Relaxed structures from a DFT study of Sb on Mo's site in free-standing monolayer 2H-MoTe2

They can include metastable forms and reference structures, such as a clean host or a free molecule. Learned potentials proposed many of the starting structures, and made any amorphous part.

A slab (Mo35SbTe72, charge +1, net moment 2 μB), relaxed in r2SCAN+rVV10:
108
Lattice="21.2375 0 0 -10.6187 18.3922 0 0 0 20" pbc="T T F"
Te 7.096 2.043 8.211
Te 10.621 2.05 8.198
Te 14.147 2.042 8.21
Te 17.691 2.049 8.221
Te 3.554 2.051 8.22
Te 0.004 2.29 8.218
Te 5.318 5.123 8.211
Te 8.855 5.112 8.204
Te 12.389 5.111 8.204
Te 15.925 5.122 8.211
Te -1.793 5.21 8.155
Te 1.799 5.211 8.157
Te -3.547 8.199 8.196
Te 0.002 8.198 8.22
Te 3.551 8.201 8.195
Te 7.086 8.173 8.198
Te 10.621 8.172 8.204
Te 14.156 8.172 8.197
Te -5.291 11.22 8.196
Te -1.761 11.244 8.194
Te 1.764 11.244 8.195
Te 5.294 11.22 8.196
Te 8.843 11.229 8.21
Te 12.399 11.229 8.211
Te -7.003 14.234 8.155
Te 7.005 14.232 8.156
Te -3.517 14.294 8.22
Te 0.002 14.297 8.195
Te 3.52 14.293 8.219
Te 10.62 14.295 8.221
Te -8.634 17.249 8.218
Te 8.635 17.246 8.217
Te -5.206 17.343 8.157
Te 5.21 17.342 8.156
Te -1.74 17.366 8.195
Te 1.745 17.366 8.196
Sb 0.001 0 10
Mo 10.621 0.008 10
Mo 5.325 3.074 10
Mo 8.863 3.068 10
Mo 12.381 3.066 10
Mo 15.917 3.073 10
Mo -1.843 3.252 10
Mo 1.848 3.251 10
Mo 0.002 6.133 10
Mo 7.089 6.14 10
Mo 10.621 6.131 10
Mo 14.155 6.141 10
Mo -3.532 6.172 10
Mo 3.538 6.176 10
Mo -1.782 9.217 10
Mo 1.787 9.217 10
Mo 5.318 9.193 10
Mo 8.847 9.188 10
Mo 12.396 9.187 10
Mo 15.922 9.192 10
Mo -7.039 12.246 10
Mo -3.527 12.239 10
Mo 3.531 12.24 10
Mo 7.042 12.244 10
Mo 10.621 12.247 10
Mo 0.001 12.262 10
Mo -8.723 15.169 10
Mo 8.726 15.169 10
Mo -5.306 15.326 10
Mo -1.743 15.331 10
Mo 1.747 15.329 10
Mo 5.308 15.326 10
Mo -6.879 18.367 10
Mo -3.5 18.367 10
Mo 3.507 18.368 10
Mo 6.882 18.364 10
Te 7.096 2.043 11.789
Te 10.621 2.05 11.802
Te 14.147 2.042 11.79
Te 17.691 2.049 11.779
Te 3.554 2.051 11.779
Te 0.004 2.29 11.781
Te 5.318 5.123 11.789
Te 8.855 5.112 11.797
Te 12.389 5.111 11.796
Te 15.925 5.122 11.79
Te -1.793 5.21 11.845
Te 1.799 5.211 11.843
Te -3.547 8.199 11.804
Te 0.002 8.198 11.78
Te 3.551 8.201 11.806
Te 7.086 8.172 11.802
Te 10.621 8.172 11.796
Te 14.156 8.172 11.804
Te -5.291 11.22 11.804
Te -1.761 11.244 11.807
Te 1.764 11.244 11.806
Te 5.294 11.22 11.805
Te 8.843 11.229 11.79
Te 12.399 11.229 11.79
Te -7.003 14.234 11.845
Te 7.006 14.232 11.844
Te -3.517 14.294 11.78
Te 0.002 14.297 11.806
Te 3.521 14.293 11.781
Te 10.621 14.295 11.779
Te -8.634 17.249 11.781
Te 8.635 17.246 11.783
Te -5.206 17.344 11.843
Te 5.21 17.342 11.844
Te -1.741 17.366 11.806
Te 1.745 17.366 11.805

A slab (Mo35SbTe72, charge +1, net moment 2 μB), relaxed in r2SCAN+rVV10:
108
Lattice="21.2375 0 0 -10.6187 18.3922 0 0 0 20" pbc="T T F"
Te -8.446 17.259 8.001
Te 8.448 17.258 8.001
Te 10.62 14.257 8.149
Te 8.835 11.209 8.241
Te 12.404 11.209 8.241
Te -7 14.23 8.194
Te 7.002 14.229 8.195
Te -5.143 17.346 8.197
Te 5.146 17.345 8.197
Te 3.531 2.095 8.334
Te 7.096 2.06 8.293
Te 10.62 2.054 8.286
Te 14.144 2.06 8.293
Te 17.709 2.095 8.334
Te -1.752 5.143 8.305
Te 1.755 5.142 8.306
Te 5.305 5.125 8.312
Te 8.849 5.115 8.294
Te 12.391 5.115 8.294
Te 15.935 5.125 8.312
Te -3.535 8.171 8.301
Te 0.001 8.162 8.337
Te 3.537 8.172 8.301
Te 7.076 8.165 8.279
Te 10.62 8.164 8.271
Te 14.163 8.165 8.279
Te -5.285 11.209 8.262
Te -1.757 11.221 8.283
Te 1.759 11.221 8.283
Te 5.287 11.209 8.262
Te -3.497 14.276 8.268
Te 0.001 14.286 8.274
Te 3.499 14.276 8.268
Te -1.729 17.367 8.273
Te 1.731 17.366 8.273
Te 0.001 2.013 8.642
Sb 10.62 17.606 9.736
Mo -8.795 15.243 9.938
Mo 8.798 15.242 9.938
Mo -7.063 12.244 10.039
Mo 7.065 12.244 10.039
Mo 10.62 12.26 10.004
Mo -5.284 15.327 10.03
Mo 5.286 15.327 10.03
Mo -6.862 18.358 10.011
Mo 6.864 18.359 10.011
Mo 10.62 0.007 10.084
Mo 5.335 3.077 10.101
Mo 8.861 3.07 10.089
Mo 12.378 3.069 10.088
Mo 15.904 3.077 10.101
Mo 0.001 6.118 10.148
Mo 7.084 6.144 10.093
Mo 10.62 6.139 10.084
Mo 14.156 6.144 10.093
Mo -3.524 6.151 10.115
Mo 3.527 6.151 10.116
Mo -1.782 9.206 10.103
Mo 1.784 9.206 10.104
Mo 5.318 9.195 10.083
Mo 8.851 9.193 10.063
Mo 12.389 9.193 10.063
Mo 15.921 9.195 10.082
Mo -3.531 12.243 10.069
Mo 3.534 12.243 10.07
Mo 0.001 12.255 10.084
Mo -1.751 15.323 10.072
Mo 1.753 15.323 10.072
Mo -3.49 18.379 10.072
Mo 3.493 18.378 10.073
Mo -1.826 3.224 10.194
Mo 1.828 3.224 10.194
Te 8.863 11.256 11.83
Te 12.377 11.256 11.83
Te -7.081 14.302 11.812
Te -3.536 14.294 11.846
Te 3.539 14.294 11.847
Te 7.083 14.302 11.813
Te 10.62 14.33 11.76
Te -8.653 17.366 11.772
Te 8.655 17.365 11.772
Te 3.582 2.011 11.875
Te 7.106 2.036 11.882
Te 10.62 2.048 11.89
Te 14.133 2.037 11.882
Te 17.657 2.011 11.874
Te 5.324 5.121 11.893
Te 8.857 5.117 11.884
Te 12.383 5.117 11.884
Te 15.916 5.121 11.893
Te -3.557 8.201 11.9
Te 0.001 8.207 11.901
Te 3.56 8.201 11.901
Te 7.095 8.189 11.881
Te 10.62 8.188 11.869
Te 14.145 8.189 11.881
Te -5.317 11.246 11.865
Te 5.319 11.246 11.866
Te -1.771 11.251 11.889
Te 1.774 11.251 11.889
Te 0.001 14.298 11.879
Te -5.213 17.332 11.879
Te 5.215 17.332 11.88
Te -1.745 17.36 11.882
Te 1.747 17.36 11.882
Te 0.001 2.242 11.98
Te -1.793 5.208 11.999
Te 1.796 5.208 11.999

A slab (Mo35SbTe72, charge +1), relaxed in r2SCAN+rVV10:
108
Lattice="21.2375 0 0 -10.6187 18.3922 0 0 0 20" pbc="T T F"
Te 8.412 17.234 8.007
Te -8.473 17.282 7.997
Te 10.616 14.259 8.138
Te 8.835 11.209 8.236
Te 12.402 11.214 8.238
Te -7.017 14.248 8.189
Te 6.988 14.214 8.196
Te -5.149 17.348 8.183
Te 5.125 17.325 8.174
Te -1.721 17.359 8.249
Te 3.558 2.099 8.269
Te 7.116 2.056 8.269
Te 10.635 2.052 8.268
Te 14.172 2.054 8.293
Te -1.741 5.136 8.283
Te 5.312 5.134 8.293
Te 8.858 5.118 8.275
Te 12.402 5.111 8.286
Te 15.947 5.107 8.296
Te 1.773 5.182 8.283
Te -3.536 8.171 8.295
Te 0.003 8.168 8.324
Te 3.54 8.174 8.291
Te 7.079 8.167 8.273
Te 10.623 8.165 8.259
Te 14.164 8.163 8.265
Te -5.292 11.219 8.251
Te -1.761 11.221 8.271
Te 1.756 11.217 8.276
Te 5.283 11.2 8.254
Te -3.5 14.277 8.254
Te -0.002 14.28 8.26
Te 3.491 14.263 8.26
Te 1.734 17.361 8.268
Te 17.767 2.062 8.376
Te 0.043 2.069 8.574
Sb 10.585 17.674 9.713
Mo 8.794 15.224 9.931
Mo 12.417 15.268 9.929
Mo 7.056 12.228 10.036
Mo -7.067 12.256 10.032
Mo 10.616 12.266 9.999
Mo -5.285 15.333 10.013
Mo 5.265 15.325 10.027
Mo 6.824 18.302 10.02
Mo -6.874 18.381 9.986
Mo -3.475 18.374 10.047
Mo 10.618 0.007 10.068
Mo 5.342 3.075 10.061
Mo 8.877 3.073 10.067
Mo 12.393 3.059 10.076
Mo 15.93 3.075 10.103
Mo 1.876 3.216 10.112
Mo -3.52 6.135 10.098
Mo -0.009 6.123 10.134
Mo 7.092 6.14 10.078
Mo 10.626 6.139 10.07
Mo 14.174 6.14 10.08
Mo 3.535 6.152 10.103
Mo -1.778 9.208 10.092
Mo 1.785 9.203 10.095
Mo 5.316 9.192 10.078
Mo 8.857 9.192 10.055
Mo 12.391 9.189 10.053
Mo 15.914 9.201 10.068
Mo -3.534 12.244 10.058
Mo 3.533 12.233 10.064
Mo -0.004 12.253 10.074
Mo -1.748 15.323 10.057
Mo 1.746 15.311 10.063
Mo 3.508 18.366 10.067
Mo -1.759 3.263 10.217
Te -8.679 17.432 11.728
Te 3.593 2.027 11.838
Te 7.112 2.039 11.849
Te 8.863 11.252 11.825
Te 12.378 11.258 11.819
Te -7.091 14.328 11.796
Te -3.541 14.3 11.832
Te 3.524 14.281 11.842
Te 7.069 14.287 11.803
Te 10.619 14.336 11.757
Te -5.213 17.347 11.845
Te 8.62 17.324 11.752
Te 10.626 2.046 11.874
Te 14.149 2.031 11.872
Te 17.704 1.989 11.862
Te 5.331 5.108 11.874
Te 8.864 5.113 11.869
Te 12.393 5.114 11.866
Te 15.928 5.118 11.887
Te -3.561 8.2 11.879
Te 0.003 8.206 11.891
Te 3.558 8.19 11.894
Te 7.099 8.181 11.87
Te 10.625 8.184 11.86
Te 14.148 8.186 11.87
Te 1.768 11.246 11.88
Te 5.313 11.235 11.866
Te -5.321 11.251 11.855
Te -1.777 11.25 11.88
Te -0.007 14.294 11.871
Te 5.185 17.309 11.901
Te -1.745 17.358 11.867
Te 1.74 17.356 11.866
Te 0.02 2.272 11.989
Te -1.797 5.241 12.003
Te 1.785 5.165 11.966

A slab (Mo35SbTe72, charge +1, net moment 4 μB), relaxed in r2SCAN+rVV10:
108
Lattice="21.2375 0 0 -10.6187 18.3922 0 0 0 20" pbc="T T F"
Te 3.539 2.044 8.217
Te 7.089 2.045 8.204
Te 14.154 2.044 8.206
Te 17.702 2.044 8.219
Te 10.622 2.05 8.191
Te 0 2.278 8.166
Te 5.315 5.118 8.203
Te 8.853 5.112 8.201
Te 12.39 5.111 8.202
Te 15.927 5.118 8.205
Te -1.785 5.192 8.156
Te 1.789 5.191 8.157
Te -3.546 8.192 8.197
Te 0.002 8.197 8.211
Te 3.551 8.192 8.196
Te 7.086 8.174 8.192
Te 10.621 8.175 8.202
Te 14.156 8.173 8.192
Te -5.298 11.227 8.197
Te -1.763 11.245 8.192
Te 1.768 11.244 8.192
Te 5.302 11.228 8.196
Te 8.846 11.236 8.206
Te 12.395 11.235 8.204
Te -7.016 14.252 8.156
Te -3.52 14.297 8.211
Te 0.002 14.302 8.192
Te 3.525 14.297 8.214
Te 7.021 14.253 8.158
Te 10.62 14.308 8.219
Te -8.647 17.254 8.166
Te -5.229 17.347 8.157
Te 5.235 17.347 8.158
Te 8.65 17.256 8.169
Te -1.749 17.372 8.196
Te 1.756 17.371 8.197
Sb 0.004 0.003 10.014
Mo 10.622 0.014 9.996
Mo 5.32 3.074 9.997
Mo 8.86 3.063 9.995
Mo 12.383 3.062 9.996
Mo 15.922 3.074 9.999
Mo -1.84 3.236 10.002
Mo 1.843 3.234 10.001
Mo 0.002 6.136 9.998
Mo 7.082 6.141 9.995
Mo 10.621 6.133 9.996
Mo 14.16 6.141 9.997
Mo -3.53 6.156 9.997
Mo 3.536 6.157 9.996
Mo -1.778 9.214 9.996
Mo 1.782 9.213 9.996
Mo 5.323 9.193 9.996
Mo 8.843 9.193 9.997
Mo 12.398 9.193 9.997
Mo 15.919 9.192 9.996
Mo -3.529 12.247 9.996
Mo 3.534 12.246 9.997
Mo -7.053 12.257 9.997
Mo 0.002 12.264 9.996
Mo 7.055 12.259 9.998
Mo 10.623 12.252 10
Mo -8.738 15.181 10.001
Mo 8.743 15.182 10.004
Mo -5.305 15.327 9.998
Mo -1.749 15.33 9.996
Mo 1.753 15.33 9.997
Mo 5.31 15.328 10
Mo -6.898 18.372 10.001
Mo -3.52 18.375 9.996
Mo 3.526 18.374 9.998
Mo 6.901 18.374 10.004
Te 3.541 2.045 11.782
Te 7.09 2.045 11.788
Te 14.152 2.044 11.79
Te 17.701 2.046 11.785
Te 10.621 2.05 11.8
Te 0 2.287 11.842
Te 5.316 5.119 11.79
Te 8.853 5.112 11.79
Te 12.389 5.111 11.791
Te 15.927 5.12 11.791
Te -1.785 5.196 11.842
Te 1.79 5.196 11.839
Te -3.546 8.194 11.796
Te 0.002 8.199 11.782
Te 3.551 8.193 11.796
Te 7.086 8.173 11.8
Te 10.621 8.175 11.791
Te 14.156 8.174 11.801
Te -5.297 11.226 11.796
Te -1.763 11.245 11.8
Te 1.767 11.244 11.8
Te 5.301 11.226 11.798
Te 8.845 11.234 11.79
Te 12.397 11.234 11.791
Te -7.013 14.249 11.842
Te 7.018 14.249 11.843
Te -3.518 14.296 11.781
Te 0.002 14.301 11.8
Te 3.522 14.296 11.782
Te 10.621 14.307 11.784
Te -8.638 17.25 11.842
Te -5.225 17.346 11.839
Te 5.23 17.346 11.843
Te 8.644 17.253 11.844
Te -1.749 17.371 11.796
Te 1.753 17.371 11.797

A slab (Mo35SbTe72, charge +2, net moment 3 μB), relaxed in HSE06:
108
Lattice="21.0747 0 0 -10.5374 18.2512 0 0 0 20" pbc="T T F"
Te -1.783 5.161 8.149
Te 1.783 5.16 8.149
Te -6.959 14.126 8.149
Te 6.959 14.126 8.149
Te -5.176 17.214 8.148
Te 5.176 17.214 8.148
Te 3.531 2.038 8.216
Te 7.042 2.025 8.216
Te 10.537 2.034 8.198
Te 14.032 2.025 8.216
Te 17.543 2.039 8.217
Te 0 2.28 8.234
Te 5.275 5.086 8.215
Te 8.784 5.071 8.212
Te 12.291 5.071 8.212
Te 15.799 5.085 8.216
Te -3.523 8.132 8.204
Te 0 8.123 8.233
Te 3.523 8.132 8.204
Te 7.03 8.108 8.198
Te 10.537 8.108 8.211
Te 14.044 8.108 8.198
Te -5.256 11.133 8.204
Te 5.256 11.133 8.204
Te 8.77 11.139 8.216
Te 12.304 11.139 8.216
Te -1.751 11.157 8.2
Te 1.75 11.156 8.199
Te -3.502 14.189 8.233
Te 0 14.188 8.199
Te 3.502 14.189 8.233
Te 10.537 14.172 8.216
Te -8.562 17.111 8.234
Te 8.562 17.111 8.234
Te -1.733 17.236 8.204
Te 1.732 17.236 8.204
Mo 10.537 0.016 10
Mo 8.795 3.037 10
Mo 12.28 3.037 10
Mo 5.287 3.053 10
Mo 15.787 3.052 10
Mo -1.861 3.235 10
Mo 1.861 3.235 10
Mo -3.497 6.113 10
Mo 0 6.057 10
Mo 3.497 6.112 10
Mo 7.027 6.097 10
Mo 10.537 6.084 10
Mo 14.047 6.097 10
Mo -1.772 9.143 10
Mo 1.771 9.142 10
Mo 5.283 9.117 10
Mo 8.77 9.116 10
Mo 12.304 9.116 10
Mo 15.791 9.117 10
Mo -3.505 12.145 10
Mo 3.505 12.145 10
Mo 10.537 12.145 10
Mo -6.992 12.166 10
Mo 0 12.167 10
Mo 6.992 12.166 10
Mo -8.666 15.021 10
Mo 8.666 15.022 10
Mo -5.291 15.222 10
Mo -1.734 15.213 10
Mo 1.733 15.213 10
Mo 5.291 15.222 10
Sb -10.537 18.249 9.994
Mo -6.805 18.244 10
Mo -3.495 18.222 10
Mo 3.495 18.223 10
Mo 6.804 18.244 10
Te 3.531 2.038 11.784
Te 7.041 2.025 11.784
Te 10.537 2.034 11.803
Te 14.033 2.025 11.785
Te 17.544 2.038 11.784
Te 0 2.278 11.764
Te 5.275 5.086 11.785
Te 8.784 5.071 11.789
Te 12.291 5.071 11.789
Te 15.8 5.085 11.785
Te -3.523 8.132 11.796
Te 0 8.123 11.767
Te 3.523 8.132 11.795
Te 7.03 8.108 11.803
Te 10.537 8.108 11.789
Te 14.044 8.108 11.803
Te -5.256 11.134 11.796
Te 5.255 11.134 11.796
Te 8.77 11.14 11.785
Te 12.304 11.14 11.785
Te -1.75 11.157 11.8
Te 1.75 11.157 11.8
Te -3.502 14.189 11.767
Te 0 14.188 11.8
Te 3.502 14.189 11.767
Te 10.537 14.173 11.784
Te -8.564 17.111 11.764
Te 8.564 17.112 11.764
Te -1.733 17.235 11.796
Te 1.733 17.235 11.796
Te -1.782 5.16 11.851
Te 1.782 5.16 11.851
Te -6.96 14.127 11.851
Te 6.959 14.127 11.851
Te -5.177 17.214 11.852
Te 5.177 17.214 11.852

A slab (Mo35SbTe72, charge +2, net moment 1 μB), relaxed in HSE06:
108
Lattice="21.0747 0 0 -10.5374 18.2512 0 0 0 20" pbc="T T F"
Te -1.782 5.181 8.046
Te 1.775 5.172 8.044
Te -5.158 17.202 8.148
Te 5.157 17.2 8.144
Te 3.559 2.014 8.184
Te 7.056 2.024 8.176
Te 10.537 2.034 8.164
Te 14.019 2.025 8.173
Te 17.517 2.011 8.177
Te 0.01 2.266 8.171
Te 5.28 5.084 8.172
Te 8.787 5.078 8.176
Te 12.287 5.079 8.175
Te 15.793 5.089 8.168
Te -3.533 8.139 8.159
Te -0.001 8.136 8.173
Te 3.531 8.137 8.158
Te 7.04 8.121 8.167
Te 10.537 8.12 8.182
Te 14.035 8.123 8.169
Te -5.273 11.152 8.183
Te -1.757 11.162 8.164
Te 1.756 11.162 8.162
Te 5.273 11.151 8.182
Te 8.789 11.158 8.208
Te 12.287 11.158 8.208
Te -7.012 14.176 8.207
Te -3.507 14.183 8.204
Te 0 14.187 8.174
Te 3.507 14.182 8.203
Te 7.012 14.174 8.205
Te 10.539 14.196 8.241
Te -8.535 17.204 8.231
Te -1.73 17.229 8.176
Te 1.728 17.229 8.172
Te 8.537 17.196 8.23
Mo -1.85 3.249 9.877
Mo 1.864 3.251 9.892
Mo 0 6.043 9.915
Mo -3.484 6.101 9.941
Mo 3.479 6.098 9.939
Mo 1.774 9.138 9.949
Mo 10.538 0.013 9.967
Mo 8.795 3.042 9.965
Mo 12.279 3.044 9.963
Mo 5.301 3.05 9.958
Mo 15.775 3.056 9.951
Mo 7.027 6.103 9.96
Mo 10.538 6.093 9.967
Mo 14.048 6.102 9.96
Mo -1.776 9.137 9.95
Mo 5.283 9.12 9.964
Mo 8.78 9.12 9.979
Mo 12.294 9.121 9.98
Mo 15.792 9.121 9.966
Mo -3.506 12.147 9.975
Mo 3.506 12.146 9.973
Mo -7.01 12.153 9.994
Mo 0.001 12.16 9.965
Mo 7.01 12.153 9.993
Mo 10.538 12.163 10.016
Mo -5.254 15.218 10.001
Mo -1.739 15.204 9.974
Mo 1.739 15.205 9.973
Mo 5.255 15.218 9.998
Mo -6.783 18.226 10.014
Mo -3.475 18.236 9.975
Mo 3.474 18.234 9.971
Mo 6.787 18.223 10.007
Mo 8.73 15.104 10.056
Mo 12.345 15.106 10.057
Sb 10.54 17.449 10.188
Te 0.008 2.036 11.385
Te 14.031 2.04 11.75
Te 3.517 2.071 11.726
Te 17.56 2.07 11.712
Te 5.263 5.091 11.732
Te 15.811 5.089 11.734
Te -3.515 8.114 11.746
Te 0 8.102 11.703
Te 3.515 8.114 11.743
Te 7.048 2.039 11.756
Te 10.539 2.038 11.764
Te -1.744 5.119 11.775
Te 1.747 5.129 11.779
Te 8.781 5.078 11.752
Te 12.294 5.077 11.751
Te 7.026 8.107 11.768
Te 10.537 8.106 11.769
Te 14.048 8.107 11.768
Te -5.252 11.128 11.774
Te -1.747 11.14 11.762
Te 1.747 11.14 11.762
Te 5.252 11.127 11.772
Te 8.77 11.129 11.784
Te 12.304 11.129 11.785
Te -6.961 14.128 11.826
Te 6.961 14.128 11.825
Te -3.482 14.17 11.763
Te 0.001 14.178 11.767
Te 3.483 14.17 11.76
Te -5.114 17.209 11.847
Te -1.719 17.233 11.767
Te 1.721 17.233 11.766
Te 5.113 17.211 11.84
Te 10.538 14.152 11.853
Te -8.398 17.133 11.956
Te 8.396 17.135 11.95

A slab (Mo35SbTe72, charge +2, net moment 1 μB), relaxed in HSE06:
108
Lattice="21.0747 0 0 -10.5374 18.2512 0 0 0 20" pbc="T T F"
Te -6.956 14.123 8.148
Te 6.957 14.123 8.148
Te -5.176 17.211 8.146
Te 5.177 17.211 8.146
Te 3.533 2.037 8.217
Te 7.041 2.025 8.219
Te 10.538 2.034 8.197
Te 14.034 2.025 8.218
Te 17.543 2.037 8.217
Te 0 2.276 8.236
Te 5.275 5.087 8.214
Te 8.784 5.07 8.213
Te 12.291 5.07 8.213
Te 15.8 5.087 8.215
Te -1.783 5.163 8.151
Te 1.784 5.163 8.151
Te -3.522 8.134 8.205
Te 0 8.126 8.232
Te 3.523 8.134 8.206
Te 7.031 8.107 8.2
Te 10.538 8.106 8.212
Te 14.044 8.107 8.2
Te -5.254 11.132 8.204
Te 5.254 11.132 8.203
Te 8.77 11.137 8.218
Te 12.306 11.137 8.217
Te -1.749 11.157 8.201
Te 1.75 11.157 8.201
Te -3.501 14.188 8.235
Te 0 14.189 8.2
Te 3.501 14.188 8.235
Te 10.538 14.17 8.216
Te -8.561 17.108 8.234
Te 8.562 17.108 8.234
Te -1.732 17.236 8.206
Te 1.733 17.236 8.206
Mo 10.537 0.019 10.002
Mo 8.797 3.035 10.002
Mo 12.279 3.035 10.002
Mo 5.285 3.056 10.001
Mo 15.79 3.054 10.001
Mo -1.858 3.234 9.999
Mo 1.858 3.235 9.999
Mo -3.499 6.116 10.001
Mo 0 6.063 10
Mo 3.5 6.115 10.001
Mo 7.027 6.095 10.001
Mo 10.537 6.083 10.002
Mo 14.048 6.095 10.002
Mo -1.77 9.143 10.001
Mo 1.77 9.143 10.001
Mo 5.283 9.119 10.001
Mo 8.772 9.113 10.001
Mo 12.303 9.113 10.002
Mo 15.792 9.118 10.002
Mo -3.505 12.144 10.001
Mo 3.506 12.143 10.001
Mo 10.538 12.146 10
Mo -6.988 12.163 10.001
Mo 0 12.169 10.002
Mo 6.988 12.163 10.001
Mo -8.662 15.018 9.999
Mo 8.663 15.018 9.999
Mo -5.293 15.222 10
Mo -1.731 15.214 10.001
Mo 1.732 15.214 10.001
Mo 5.294 15.222 10
Sb -10.536 18.249 9.993
Mo -6.801 18.244 9.999
Mo -3.498 18.219 10.001
Mo 3.498 18.22 10.001
Mo 6.802 18.244 9.999
Te 3.531 2.036 11.783
Te 7.04 2.025 11.783
Te 10.538 2.034 11.806
Te 14.035 2.025 11.784
Te 17.544 2.037 11.783
Te 0 2.273 11.76
Te 5.274 5.086 11.788
Te 8.784 5.07 11.79
Te 12.291 5.07 11.79
Te 15.801 5.086 11.787
Te -1.782 5.162 11.85
Te 1.783 5.161 11.85
Te -3.522 8.134 11.797
Te 0 8.125 11.77
Te 3.523 8.134 11.797
Te 7.031 8.107 11.803
Te 10.538 8.106 11.792
Te 14.044 8.107 11.803
Te -5.254 11.133 11.799
Te 5.255 11.133 11.799
Te 8.77 11.138 11.784
Te 12.305 11.138 11.785
Te -1.749 11.157 11.802
Te 1.75 11.157 11.802
Te -3.501 14.189 11.767
Te 0.001 14.189 11.803
Te 3.503 14.189 11.767
Te 10.537 14.172 11.783
Te -8.564 17.11 11.761
Te 8.565 17.11 11.76
Te -1.733 17.236 11.797
Te 1.734 17.236 11.796
Te -6.957 14.124 11.852
Te 6.958 14.124 11.851
Te -5.178 17.211 11.854
Te 5.179 17.211 11.854

A slab (Mo35SbTe72, charge +1, net moment 2 μB), relaxed in HSE06:
108
Lattice="21.0747 0 0 -10.5374 18.2512 0 0 0 20" pbc="T T F"
Te 3.529 2.038 8.23
Te 7.042 2.025 8.219
Te 10.537 2.033 8.205
Te 14.032 2.025 8.217
Te 17.546 2.036 8.23
Te 0.001 2.278 8.228
Te 5.275 5.086 8.218
Te 8.784 5.071 8.211
Te 12.29 5.071 8.212
Te 15.799 5.085 8.218
Te -1.782 5.171 8.16
Te 1.783 5.173 8.163
Te -3.522 8.138 8.202
Te -0.001 8.134 8.227
Te 3.521 8.139 8.2
Te 7.029 8.109 8.205
Te 10.537 8.107 8.211
Te 14.045 8.108 8.204
Te -5.251 11.132 8.202
Te 5.248 11.131 8.201
Te 8.769 11.139 8.217
Te 12.304 11.14 8.218
Te -1.751 11.157 8.201
Te 1.748 11.157 8.202
Te -6.95 14.122 8.161
Te 6.947 14.12 8.162
Te -3.494 14.184 8.227
Te -0.001 14.187 8.202
Te 3.491 14.183 8.226
Te 10.536 14.176 8.23
Te -8.565 17.114 8.228
Te 8.561 17.11 8.225
Te -5.167 17.209 8.163
Te -1.729 17.231 8.201
Te 1.727 17.231 8.201
Te 5.165 17.208 8.16
Mo 10.536 0.006 10
Mo 8.793 3.043 10
Mo 12.282 3.041 10
Mo 5.286 3.053 10.001
Mo 15.787 3.051 10
Mo -1.835 3.233 10
Mo 1.835 3.231 10.001
Mo -3.508 6.129 10
Mo -0.001 6.085 10
Mo 3.509 6.133 10
Mo 7.032 6.093 10
Mo 10.537 6.083 10
Mo 14.044 6.093 10
Mo -1.771 9.145 10
Mo 1.77 9.145 10
Mo 5.273 9.122 10
Mo 8.776 9.115 10
Mo 12.299 9.115 10
Mo 15.799 9.121 10
Mo -6.983 12.149 10
Mo -3.503 12.145 10
Mo 3.501 12.145 10
Mo 6.98 12.146 9.999
Mo 10.536 12.146 10
Mo -0.002 12.167 10
Mo -8.655 15.046 10
Mo 8.653 15.045 10
Mo -5.269 15.208 10
Mo -1.732 15.212 10
Mo 1.731 15.211 10
Mo 5.265 15.207 9.999
Mo -6.822 18.225 10.001
Mo -3.473 18.223 10
Mo 3.473 18.224 10
Mo 6.818 18.221 10
Sb 10.535 18.249 10.001
Te 3.529 2.038 11.771
Te 7.042 2.025 11.782
Te 10.537 2.033 11.795
Te 14.032 2.024 11.783
Te 17.546 2.036 11.77
Te 0.001 2.279 11.773
Te 5.275 5.087 11.782
Te 8.784 5.071 11.79
Te 12.29 5.071 11.789
Te 15.8 5.085 11.782
Te -1.783 5.172 11.84
Te 1.783 5.173 11.837
Te -3.522 8.138 11.798
Te -0.001 8.134 11.773
Te 3.521 8.139 11.799
Te 7.029 8.109 11.795
Te 10.537 8.108 11.789
Te 14.045 8.108 11.796
Te -5.251 11.132 11.798
Te 5.248 11.132 11.799
Te 8.769 11.14 11.782
Te 12.304 11.14 11.782
Te -1.75 11.157 11.798
Te 1.748 11.157 11.798
Te -6.95 14.122 11.839
Te 6.947 14.12 11.837
Te -3.494 14.184 11.773
Te -0.001 14.187 11.798
Te 3.491 14.183 11.773
Te 10.536 14.177 11.77
Te -8.564 17.113 11.773
Te 8.56 17.11 11.773
Te -5.167 17.209 11.838
Te -1.728 17.231 11.799
Te 1.727 17.231 11.798
Te 5.164 17.207 11.838
